Relaxed structures from a DFT study of Ta on Mo's site at the 1/2⟨111⟩ screw dislocation in Mo (Im-3m)

They can include metastable forms and reference structures, such as a clean host or a free molecule. Learned potentials proposed many of the starting structures, and made any amorphous part.

The defect in the dipole's cell (Mo692Ta), relaxed in PBEsol with the first 510 atoms held:
693
Lattice="26.8772 -24.396 1.3538 26.8772 24.396 -1.3538 0 0 8.1315" pbc="T T T"
Mo 27.551 21.079 -1.038
Mo 37.763 12.198 -0.619
Mo 18.612 9.994 -0.378
Mo 33.944 9.976 -0.445
Mo 33.944 14.419 -0.445
Mo 18.619 5.584 -0.28
Mo 22.465 7.778 -0.258
Mo 30.125 7.75 -0.296
Mo 26.304 9.98 -0.275
Mo 22.466 12.197 -0.3
Mo 30.128 12.197 -0.337
Mo 26.304 14.414 -0.275
Mo 22.464 16.616 -0.258
Mo 30.125 16.645 -0.294
Mo 30.104 3.303 -0.164
Mo 26.291 5.543 -0.197
Mo 26.291 18.851 -0.195
Mo 30.104 21.093 -0.162
Mo 18.591 1.157 -0.052
Mo 9.552 3.385 -0.087
Mo 22.445 3.35 -0.132
Mo 44.13 5.527 -0.096
Mo 26.25 1.105 -0.048
Mo 26.25 23.29 -0.046
Mo 9.573 7.785 0.066
Mo 18.54 -3.298 0.217
Mo 14.756 -1.093 0.219
Mo 40.31 7.77 0.152
Mo 13.46 5.582 0.335
Mo 36.489 9.981 0.348
Mo 36.489 14.414 0.348
Mo 4.481 -1.073 0.375
Mo 50.574 -1.123 0.409
Mo 36.49 5.544 0.408
Mo 14.707 -5.544 0.492
Mo 46.715 1.072 0.525
Mo 8.275 1.167 0.533
Mo 17.328 7.789 0.514
Mo 32.672 7.75 0.537
Mo 32.672 12.197 0.495
Mo 32.671 16.646 0.538
Mo 4.43 3.369 0.609
Mo 21.183 9.991 0.593
Mo 28.854 9.975 0.601
Mo 25.027 12.197 0.622
Mo 21.183 14.403 0.593
Mo 28.854 14.42 0.602
Mo 10.887 -7.77 0.749
Mo 13.476 1.164 0.683
Mo 17.332 3.379 0.684
Mo 28.844 5.531 0.683
Mo 46.68 5.524 0.719
Mo 21.181 5.573 0.682
Mo 25.023 7.767 0.661
Mo 25.022 16.627 0.661
Mo 28.843 18.864 0.685
Mo 10.882 -3.336 0.824
Mo 28.804 1.088 0.845
Mo 24.998 3.333 0.777
Mo 8.274 5.585 0.841
Mo 24.997 21.062 0.779
Mo 24.946 -1.106 0.948
Mo 21.143 1.14 0.86
Mo 42.856 7.758 0.922
Mo 7.066 -5.528 0.996
Mo 17.288 -1.068 1.019
Mo 24.905 -18.852 1.096
Mo 24.905 -5.544 1.097
Mo 21.092 -3.304 1.065
Mo 12.16 3.405 1.129
Mo 39.036 5.555 1.128
Mo 12.16 7.783 1.13
Mo 39.037 9.986 1.128
Mo 32.578 -18.811 1.182
Mo 21.071 -16.646 1.194
Mo 28.732 -16.617 1.158
Mo 24.893 -14.415 1.175
Mo 21.069 -12.198 1.237
Mo 28.731 -12.198 1.2
Mo 24.893 -9.98 1.175
Mo 21.071 -7.75 1.196
Mo 49.321 -3.351 1.222
Mo 7.031 -1.067 1.238
Mo 17.253 -14.42 1.345
Mo 17.252 -9.977 1.346
Mo 17.254 -5.528 1.26
Mo 35.217 7.758 1.334
Mo 35.216 12.198 1.302
Mo 35.217 16.638 1.335
Mo 13.438 -3.337 1.432
Mo 3.176 1.141 1.397
Mo 49.269 1.088 1.41
Mo 16.046 5.584 1.418
Mo 31.4 9.973 1.448
Mo 31.4 14.422 1.449
Mo 13.434 -12.198 1.52
Mo 13.433 -7.771 1.506
Mo 31.394 5.524 1.536
Mo 19.9 7.787 1.502
Mo 23.747 9.985 1.53
Mo 19.897 12.197 1.456
Mo 27.58 12.197 1.513
Mo 23.747 14.409 1.53
Mo 31.394 18.871 1.538
Mo 10.846 1.166 1.581
Mo 45.417 3.297 1.571
Mo 6.988 3.379 1.576
Mo 19.891 3.368 1.649
Mo 23.737 5.558 1.61
Mo 27.576 7.757 1.552
Mo 27.576 16.637 1.553
Mo 23.736 18.836 1.611
Mo 16.045 1.166 1.726
Mo 27.551 3.316 1.671
Mo 27.551 21.079 1.672
Mo 27.5 -23.273 1.845
Mo 9.613 -5.544 1.763
Mo 27.5 -1.123 1.845
Mo 23.697 1.122 1.766
Mo 41.583 5.543 1.848
Mo 23.645 -21.079 1.938
Mo 23.645 -3.317 1.94
Mo 19.838 -1.074 1.882
Mo 10.861 5.582 1.923
Mo 41.585 9.981 1.909
Mo 27.46 -18.837 2
Mo 5.78 -3.297 2.04
Mo 9.564 -1.092 2.039
Mo 23.621 -16.638 2.058
Mo 31.297 -16.608 2.109
Mo 27.449 -14.409 2.081
Mo 23.616 -12.198 2.098
Mo 27.449 -9.986 2.081
Mo 23.62 -7.758 2.059
Mo 19.802 -5.525 2.075
Mo 15.989 -3.308 2.129
Mo 37.763 7.77 2.105
Mo 37.763 12.198 2.091
Mo 19.796 -14.423 2.162
Mo 19.796 -9.974 2.163
Mo 1.927 -1.089 2.201
Mo 48.02 -1.142 2.214
Mo 14.747 7.785 2.193
Mo 15.981 -12.198 2.309
Mo 15.98 -7.759 2.277
Mo 51.823 1.105 2.303
Mo 5.729 1.157 2.31
Mo 14.768 3.384 2.347
Mo 18.612 9.994 2.332
Mo 33.944 9.976 2.265
Mo 33.944 14.419 2.266
Mo 47.969 3.303 2.419
Mo 33.943 5.527 2.351
Mo 18.619 5.584 2.431
Mo 30.125 7.75 2.415
Mo 26.304 9.98 2.436
Mo 22.466 12.197 2.411
Mo 30.128 12.197 2.373
Mo 26.304 14.414 2.436
Mo 30.125 16.645 2.417
Mo 12.16 -9.986 2.483
Mo 12.16 -5.555 2.483
Mo 12.159 -1.109 2.486
Mo 30.104 3.303 2.546
Mo 26.291 5.543 2.514
Mo 22.465 7.778 2.452
Mo 22.464 16.616 2.452
Mo 26.291 18.851 2.515
Mo 30.104 21.093 2.549
Mo 9.552 3.385 2.624
Mo 22.445 3.35 2.579
Mo 44.13 5.527 2.615
Mo 26.25 1.105 2.663
Mo 18.591 1.157 2.659
Mo 26.25 23.29 2.665
Mo 26.199 -21.062 2.832
Mo 8.331 -3.307 2.838
Mo 26.198 -3.333 2.834
Mo 22.392 -1.089 2.766
Mo 9.573 7.785 2.777
Mo 22.353 -18.865 2.926
Mo 30.016 -18.822 2.929
Mo 26.174 -16.628 2.949
Mo 26.174 -7.768 2.95
Mo 22.352 -5.531 2.928
Mo 18.54 -3.298 2.928
Mo 14.756 -1.093 2.93
Mo 40.31 7.77 2.862
Mo 22.342 -14.42 3.009
Mo 30.013 -14.404 3.018
Mo 26.17 -12.198 2.989
Mo 22.342 -9.975 3.01
Mo 13.46 5.582 3.046
Mo 18.525 -16.647 3.072
Mo 33.869 -16.606 3.099
Mo 18.525 -12.198 3.116
Mo 18.525 -7.75 3.074
Mo 4.481 -1.073 3.086
Mo 50.574 -1.123 3.12
Mo 36.49 5.544 3.118
Mo 36.489 9.981 3.058
Mo 36.489 14.414 3.059
Mo 14.707 -5.544 3.203
Mo 46.715 1.072 3.236
Mo 8.275 1.167 3.243
Mo 17.328 7.789 3.224
Mo 32.672 7.75 3.247
Mo 32.672 12.197 3.205
Mo 32.671 16.646 3.249
Mo 14.708 -9.982 3.263
Mo 4.43 3.369 3.32
Mo 21.183 9.991 3.303
Mo 28.854 9.975 3.312
Mo 25.027 12.197 3.332
Mo 21.183 14.403 3.303
Mo 28.854 14.42 3.313
Mo 13.476 1.164 3.394
Mo 17.332 3.379 3.394
Mo 28.844 5.531 3.393
Mo 46.68 5.524 3.429
Mo 21.181 5.573 3.393
Mo 25.023 7.767 3.371
Mo 25.022 16.627 3.372
Mo 28.844 18.864 3.396
Mo 10.887 -7.77 3.459
Mo 10.882 -3.336 3.535
Mo 24.998 3.333 3.488
Mo 24.997 21.062 3.489
Mo 21.143 1.14 3.571
Mo 28.804 1.088 3.556
Mo 8.274 5.585 3.552
Mo 42.856 7.758 3.633
Mo 28.753 -21.045 3.743
Mo 7.066 -5.528 3.707
Mo 17.288 -1.068 3.73
Mo 24.946 -1.106 3.658
Mo 24.905 -18.852 3.806
Mo 24.905 -5.544 3.808
Mo 21.092 -3.304 3.775
Mo 12.16 3.405 3.839
Mo 39.036 5.555 3.839
Mo 12.16 7.783 3.84
Mo 39.037 9.986 3.839
Mo 32.578 -18.811 3.893
Mo 21.071 -16.646 3.905
Mo 28.732 -16.617 3.869
Mo 24.893 -14.415 3.885
Mo 21.069 -12.198 3.948
Mo 28.731 -12.198 3.911
Mo 24.893 -9.98 3.886
Mo 21.071 -7.75 3.906
Mo 49.321 -3.351 3.932
Mo 7.031 -1.067 3.949
Mo 17.254 -5.528 3.97
Mo 35.217 7.758 4.045
Mo 35.216 12.198 4.013
Mo 35.217 16.638 4.045
Mo 17.253 -14.42 4.055
Mo 17.253 -9.977 4.056
Mo 13.438 -3.337 4.143
Mo 3.176 1.141 4.108
Mo 49.269 1.088 4.12
Mo 16.046 5.584 4.129
Mo 13.434 -12.198 4.23
Mo 13.433 -7.771 4.217
Mo 31.394 5.524 4.246
Mo 19.9 7.787 4.213
Mo 23.747 9.985 4.24
Mo 31.4 9.973 4.158
Mo 19.897 12.197 4.166
Mo 27.58 12.197 4.223
Mo 23.747 14.409 4.24
Mo 31.4 14.422 4.159
Mo 31.394 18.871 4.248
Mo 10.846 1.166 4.292
Mo 45.417 3.297 4.281
Mo 6.988 3.379 4.286
Mo 23.737 5.558 4.321
Mo 27.576 7.757 4.262
Mo 27.576 16.637 4.264
Mo 23.736 18.836 4.321
Mo 16.045 1.166 4.437
Mo 27.551 3.316 4.381
Mo 19.891 3.368 4.359
Mo 27.551 21.079 4.383
Mo 9.613 -5.544 4.473
Mo 23.697 1.122 4.476
Mo 27.5 -23.273 4.556
Mo 23.645 -21.079 4.649
Mo 19.838 -1.074 4.593
Mo 27.5 -1.123 4.556
Mo 41.583 5.543 4.558
Mo 10.861 5.582 4.634
Mo 41.585 9.981 4.619
Mo 27.46 -18.837 4.71
Mo 23.645 -3.317 4.651
Mo 9.564 -1.092 4.749
Mo 23.621 -16.638 4.768
Mo 31.297 -16.608 4.82
Mo 27.449 -14.409 4.792
Mo 23.616 -12.198 4.809
Mo 27.449 -9.986 4.792
Mo 23.62 -7.758 4.77
Mo 19.802 -5.525 4.785
Mo 5.78 -3.298 4.751
Mo 15.989 -3.308 4.839
Mo 37.763 7.77 4.815
Mo 37.763 12.198 4.802
Mo 19.796 -14.423 4.873
Mo 19.796 -9.974 4.874
Mo 1.927 -1.089 4.911
Mo 48.02 -1.142 4.924
Mo 14.747 7.785 4.903
Mo 15.981 -12.198 5.019
Mo 15.98 -7.759 4.987
Mo 51.823 1.105 5.013
Mo 5.729 1.157 5.021
Mo 18.612 9.994 5.043
Mo 33.944 9.976 4.976
Mo 33.944 14.419 4.976
Mo 47.969 3.303 5.129
Mo 14.768 3.384 5.058
Mo 33.943 5.527 5.062
Mo 18.619 5.584 5.141
Mo 30.125 7.75 5.125
Mo 26.304 9.98 5.146
Mo 22.466 12.197 5.121
Mo 30.128 12.197 5.084
Mo 26.304 14.414 5.146
Mo 30.125 16.645 5.127
Mo 12.16 -9.986 5.193
Mo 12.16 -5.555 5.193
Mo 12.159 -1.109 5.196
Mo 26.291 5.543 5.224
Mo 22.465 7.778 5.163
Mo 22.464 16.616 5.163
Mo 26.291 18.851 5.226
Mo 30.104 3.303 5.257
Mo 9.552 3.385 5.334
Mo 22.445 3.35 5.289
Mo 44.13 5.527 5.325
Mo 30.104 21.093 5.259
Mo 26.25 1.105 5.373
Mo 18.591 1.157 5.369
Mo 26.25 23.29 5.375
Mo 26.199 -21.062 5.543
Mo 8.331 -3.307 5.549
Mo 26.198 -3.333 5.544
Mo 22.392 -1.089 5.476
Mo 9.573 7.785 5.487
Mo 22.353 -18.865 5.636
Mo 30.016 -18.822 5.64
Mo 22.352 -5.531 5.639
Mo 18.54 -3.298 5.638
Mo 14.756 -1.093 5.64
Mo 40.31 7.77 5.573
Mo 26.174 -16.628 5.66
Mo 22.342 -14.42 5.719
Mo 30.013 -14.404 5.729
Mo 26.17 -12.198 5.7
Mo 22.342 -9.975 5.72
Mo 26.174 -7.768 5.661
Mo 18.525 -16.647 5.783
Mo 33.869 -16.606 5.809
Mo 18.525 -12.198 5.827
Mo 18.525 -7.75 5.785
Mo 4.481 -1.073 5.796
Mo 50.574 -1.123 5.83
Mo 36.49 5.544 5.829
Mo 13.46 5.582 5.756
Mo 36.489 9.981 5.769
Mo 36.489 14.414 5.769
Mo 14.707 -5.544 5.913
Mo 46.715 1.072 5.946
Mo 17.328 7.789 5.935
Mo 32.672 12.197 5.916
Mo 14.708 -9.982 5.973
Mo 8.275 1.167 5.954
Mo 4.43 3.369 6.03
Mo 32.672 7.75 5.958
Mo 21.183 9.991 6.014
Mo 28.854 9.975 6.022
Mo 25.027 12.197 6.043
Mo 21.183 14.403 6.014
Mo 28.854 14.42 6.024
Mo 32.671 16.646 5.96
Mo 13.476 1.164 6.105
Mo 17.332 3.379 6.105
Mo 28.844 5.531 6.104
Mo 46.68 5.524 6.14
Mo 21.181 5.573 6.103
Mo 25.023 7.767 6.082
Mo 25.022 16.627 6.083
Mo 28.844 18.864 6.107
Mo 10.887 -7.77 6.17
Mo 10.882 -3.336 6.245
Mo 24.998 3.333 6.198
Mo 24.997 21.062 6.2
Mo 21.143 1.14 6.281
Mo 28.804 1.088 6.266
Mo 8.274 5.585 6.262
Mo 42.856 7.758 6.343
Mo 7.066 -5.528 6.417
Mo 17.288 -1.068 6.44
Mo 24.946 -1.106 6.369
Mo 28.753 -21.045 6.454
Mo 24.905 -18.852 6.517
Mo 24.905 -5.544 6.518
Mo 21.092 -3.304 6.486
Mo 39.036 5.555 6.55
Mo 39.037 9.986 6.549
Mo 32.578 -18.811 6.603
Mo 21.071 -16.646 6.615
Mo 28.732 -16.617 6.579
Mo 24.893 -14.415 6.596
Mo 28.731 -12.198 6.621
Mo 24.893 -9.98 6.596
Mo 21.071 -7.75 6.617
Mo 49.321 -3.351 6.643
Mo 12.16 3.405 6.55
Mo 12.16 7.783 6.551
Mo 21.069 -12.198 6.658
Mo 17.254 -5.528 6.681
Mo 7.031 -1.067 6.659
Mo 35.216 12.198 6.724
Mo 17.253 -14.42 6.766
Mo 17.253 -9.977 6.767
Mo 3.176 1.141 6.819
Mo 49.269 1.088 6.83
Mo 16.046 5.584 6.839
Mo 35.217 7.758 6.756
Mo 35.217 16.638 6.756
Mo 13.434 -12.198 6.941
Mo 13.433 -7.771 6.927
Mo 13.438 -3.337 6.854
Mo 19.9 7.787 6.924
Mo 31.4 9.973 6.869
Mo 19.897 12.197 6.877
Mo 27.58 12.197 6.934
Mo 31.4 14.422 6.87
Mo 10.846 1.166 7.003
Mo 45.417 3.297 6.992
Mo 6.988 3.379 6.997
Mo 31.394 5.524 6.957
Mo 23.737 5.558 7.032
Mo 27.576 7.757 6.973
Mo 23.747 9.985 6.951
Mo 23.747 14.409 6.951
Mo 27.576 16.637 6.974
Mo 23.736 18.836 7.032
Mo 31.394 18.871 6.959
Mo 16.045 1.166 7.148
Mo 27.551 3.316 7.092
Mo 19.891 3.368 7.07
Mo 9.613 -5.544 7.184
Mo 23.697 1.122 7.187
Mo 27.5 -23.273 7.266
Mo 19.838 -1.074 7.304
Mo 27.5 -1.123 7.266
Mo 41.583 5.543 7.269
Mo 10.861 5.582 7.345
Mo 41.585 9.981 7.329
Mo 23.645 -21.079 7.359
Mo 27.46 -18.837 7.421
Mo 23.645 -3.317 7.361
Mo 23.621 -16.638 7.479
Mo 31.297 -16.608 7.53
Mo 27.449 -14.409 7.502
Mo 23.616 -12.198 7.519
Mo 27.449 -9.986 7.502
Mo 23.62 -7.758 7.48
Mo 19.802 -5.525 7.496
Mo 5.78 -3.297 7.462
Mo 15.989 -3.308 7.55
Mo 9.564 -1.092 7.46
Mo 37.763 7.77 7.526
Mo 19.796 -14.423 7.583
Mo 19.796 -9.974 7.584
Mo 1.927 -1.089 7.622
Mo 48.02 -1.142 7.634
Mo 14.747 7.785 7.614
Mo 15.981 -12.198 7.729
Mo 15.98 -7.759 7.698
Mo 51.823 1.105 7.724
Mo 5.729 1.157 7.732
Mo 47.969 3.303 7.84
Mo 14.768 3.384 7.769
Mo 33.943 5.527 7.772
Mo 12.16 -9.986 7.904
Mo 12.16 -5.555 7.904
Mo 12.159 -1.109 7.907
Mo 22.392 -1.089 8.187
Mo 26.199 -21.062 8.253
Mo 22.353 -18.865 8.346
Mo 22.352 -5.531 8.349
Mo 8.33 -3.307 8.26
Mo 26.198 -3.333 8.254
Mo 30.016 -18.822 8.35
Mo 26.174 -16.628 8.37
Mo 22.342 -14.42 8.429
Mo 30.013 -14.404 8.439
Mo 26.17 -12.198 8.41
Mo 22.342 -9.975 8.43
Mo 26.174 -7.768 8.371
Mo 18.525 -16.647 8.493
Mo 33.869 -16.606 8.519
Mo 18.525 -12.198 8.537
Mo 18.525 -7.75 8.495
Mo 14.708 -9.982 8.684
Mo 28.753 -21.045 9.164
Mo 14.742 12.197 -0.548
Mo 18.613 14.4 -0.378
Mo 40.316 3.337 0.076
Mo 33.858 -3.376 0.218
Mo 37.719 -1.156 0.226
Mo 46.768 -3.369 0.291
Mo 13.452 9.989 0.296
Mo 42.924 -1.167 0.365
Mo 17.322 12.196 0.468
Mo 37.745 -9.998 0.607
Ta 37.738 -5.581 0.569
Mo 36.439 1.095 0.685
Mo 32.655 3.299 0.684
Mo 21.182 18.821 0.682
Mo 41.631 -7.788 0.838
Mo 42.867 3.308 0.772
Mo 28.75 -3.35 1.033
Mo 41.651 -3.383 0.989
Mo 32.604 -1.156 0.954
Mo 45.496 -5.586 1.072
Mo 39.041 1.11 1.123
Mo 28.731 -7.779 1.159
Mo 32.571 -5.584 1.184
Mo 32.585 -14.403 1.279
Mo 32.584 -9.995 1.279
Mo 36.414 -3.36 1.269
Mo 45.469 -1.158 1.3
Mo 16.034 9.992 1.327
Mo 16.035 14.401 1.328
Mo 36.441 -7.803 1.427
Mo 36.455 -12.199 1.45
Mo 35.207 3.308 1.483
Mo 19.901 16.607 1.502
Mo 41.635 1.09 1.57
Mo 40.332 -9.995 1.653
Mo 40.354 -5.583 1.7
Mo 31.357 1.074 1.729
Mo 44.207 -7.791 1.867
Mo 35.148 -1.164 1.887
Mo 27.459 -5.559 2.001
Mo 31.303 -3.368 1.964
Mo 44.212 -3.38 2.034
Mo 40.352 -1.167 2.024
Mo 31.294 -7.788 2.11
Mo 31.299 -12.199 2.154
Mo 35.145 -5.586 2.195
Mo 37.759 3.337 2.179
Mo 14.742 12.195 2.162
Mo 35.164 -14.404 2.285
Mo 35.162 -9.993 2.283
Mo 18.612 14.401 2.333
Mo 44.167 1.067 2.372
Mo 39.038 -12.2 2.484
Mo 39.041 -7.787 2.488
Mo 39.041 -3.403 2.489
Mo 33.905 1.071 2.594
Mo 42.922 -5.586 2.769
Mo 30.053 -1.14 2.752
Mo 40.316 3.336 2.786
Mo 30.013 -5.574 2.93
Mo 33.858 -3.38 2.932
Mo 37.723 -1.16 2.938
Mo 30.012 -9.992 3.018
Mo 46.768 -3.369 3.001
Mo 13.452 9.989 3.006
Mo 33.874 -12.201 3.144
Mo 33.863 -7.791 3.099
Mo 42.924 -1.167 3.075
Mo 17.323 12.196 3.178
Mo 37.745 -14.407 3.317
Mo 37.747 -9.994 3.319
Mo 37.74 -5.583 3.301
Mo 36.439 1.093 3.394
Mo 32.656 3.298 3.394
Mo 21.182 18.821 3.392
Mo 42.867 3.307 3.482
Mo 41.63 -7.79 3.55
Mo 28.75 -3.35 3.743
Mo 41.652 -3.381 3.701
Mo 32.604 -1.156 3.664
Mo 45.498 -5.586 3.782
Mo 39.038 1.109 3.835
Mo 28.73 -7.78 3.869
Mo 32.574 -5.585 3.893
Mo 32.585 -14.402 3.989
Mo 32.583 -9.996 3.988
Mo 36.425 -3.378 3.979
Mo 45.469 -1.158 4.011
Mo 16.034 9.992 4.038
Mo 16.035 14.401 4.039
Mo 36.446 -7.791 4.132
Mo 36.455 -12.199 4.16
Mo 35.207 3.309 4.194
Mo 19.902 16.607 4.213
Mo 41.634 1.091 4.28
Mo 40.331 -9.993 4.362
Mo 40.344 -5.581 4.405
Mo 31.357 1.074 4.44
Mo 44.206 -7.791 4.576
Mo 35.151 -1.165 4.597
Mo 27.459 -5.559 4.711
Mo 31.304 -3.369 4.675
Mo 44.212 -3.38 4.744
Mo 40.353 -1.168 4.734
Mo 31.295 -7.788 4.821
Mo 31.299 -12.199 4.866
Mo 35.143 -5.584 4.901
Mo 37.758 3.337 4.889
Mo 14.743 12.194 4.872
Mo 35.163 -14.405 4.996
Mo 35.162 -9.996 4.994
Mo 18.612 14.4 5.043
Mo 44.167 1.067 5.082
Mo 39.038 -12.199 5.195
Mo 39.041 -7.789 5.193
Mo 39.042 -3.399 5.197
Mo 33.907 1.068 5.304
Mo 42.927 -5.586 5.481
Mo 30.053 -1.141 5.462
Mo 40.315 3.336 5.496
Mo 30.013 -5.574 5.64
Mo 33.859 -3.375 5.637
Mo 37.723 -1.163 5.649
Mo 30.012 -9.992 5.728
Mo 46.769 -3.369 5.712
Mo 13.452 9.989 5.717
Mo 33.864 -7.794 5.806
Mo 42.924 -1.167 5.786
Mo 33.875 -12.2 5.854
Mo 17.322 12.196 5.889
Mo 37.746 -14.407 6.028
Mo 37.744 -9.994 6.026
Mo 37.735 -5.581 5.968
Mo 36.44 1.093 6.105
Mo 32.656 3.298 6.105
Mo 21.181 18.821 6.103
Mo 42.866 3.307 6.193
Mo 41.63 -7.786 6.257
Mo 41.652 -3.385 6.408
Mo 32.604 -1.156 6.375
Mo 45.498 -5.586 6.492
Mo 28.751 -3.35 6.454
Mo 39.038 1.109 6.546
Mo 28.731 -7.779 6.58
Mo 32.579 -5.585 6.604
Mo 32.585 -14.402 6.7
Mo 32.584 -9.996 6.7
Mo 36.428 -3.383 6.686
Mo 45.469 -1.158 6.721
Mo 16.034 9.991 6.748
Mo 16.035 14.401 6.749
Mo 36.446 -7.788 6.837
Mo 36.455 -12.2 6.871
Mo 35.207 3.308 6.904
Mo 19.901 16.607 6.923
Mo 41.636 1.095 6.99
Mo 40.331 -9.992 7.073
Mo 40.342 -5.581 7.112
Mo 31.358 1.074 7.15
Mo 44.207 -7.791 7.288
Mo 35.15 -1.164 7.307
Mo 27.458 -5.559 7.422
Mo 31.303 -3.369 7.385
Mo 40.356 -1.164 7.444
Mo 31.295 -7.788 7.53
Mo 44.212 -3.379 7.455
Mo 31.299 -12.199 7.576
Mo 35.132 -5.584 7.607
Mo 37.759 3.337 7.599
Mo 35.163 -14.404 7.706
Mo 35.161 -9.996 7.704
Mo 44.167 1.067 7.793
Mo 39.038 -12.2 7.905
Mo 39.047 -7.803 7.898
Mo 39.049 -3.38 7.906
Mo 33.907 1.068 8.014
Mo 42.931 -5.587 8.19
Mo 30.052 -1.14 8.172
Mo 30.012 -9.992 8.439
Mo 30.015 -5.574 8.35
Mo 33.864 -7.792 8.518
Mo 33.875 -12.199 8.565
Mo 37.745 -14.407 8.738
